Relaxed crystal structures

Cu2HgSiTeS3 (Cm), relaxed in r2SCAN:
{"group": "Cm", "cell": {"a": 8.027, "b": 7.973, "c": 6.766, "beta": 128.21}, "sites": [["Cu", "4b", 0, 0.2758, 0], ["Hg", "2a", 0.5144, 0, 0.5171], ["Si", "2a", 0.0026, 0, 0.5461], ["S", "2a", 0.6605, 0, 0.2729], ["S", "4b", 0.1359, 0.2166, 0.7881], ["Te", "2a", 0.0849, 0, 0.244]]}

Cu2HgSiTe3Se (Cm), relaxed in r2SCANh:
{"group": "Cm", "cell": {"a": 8.529, "b": 8.569, "c": 7.16, "beta": 125.89}, "sites": [["Cu", "4b", 0, 0.2362, 0], ["Hg", "2a", 0.5031, 0, 0.491], ["Si", "2a", 0.006, 0, 0.4754], ["Te", "2a", 0.6383, 0, 0.2114], ["Te", "4b", 0.1314, 0.2267, 0.7555], ["Se", "2a", 0.0997, 0, 0.2313]]}
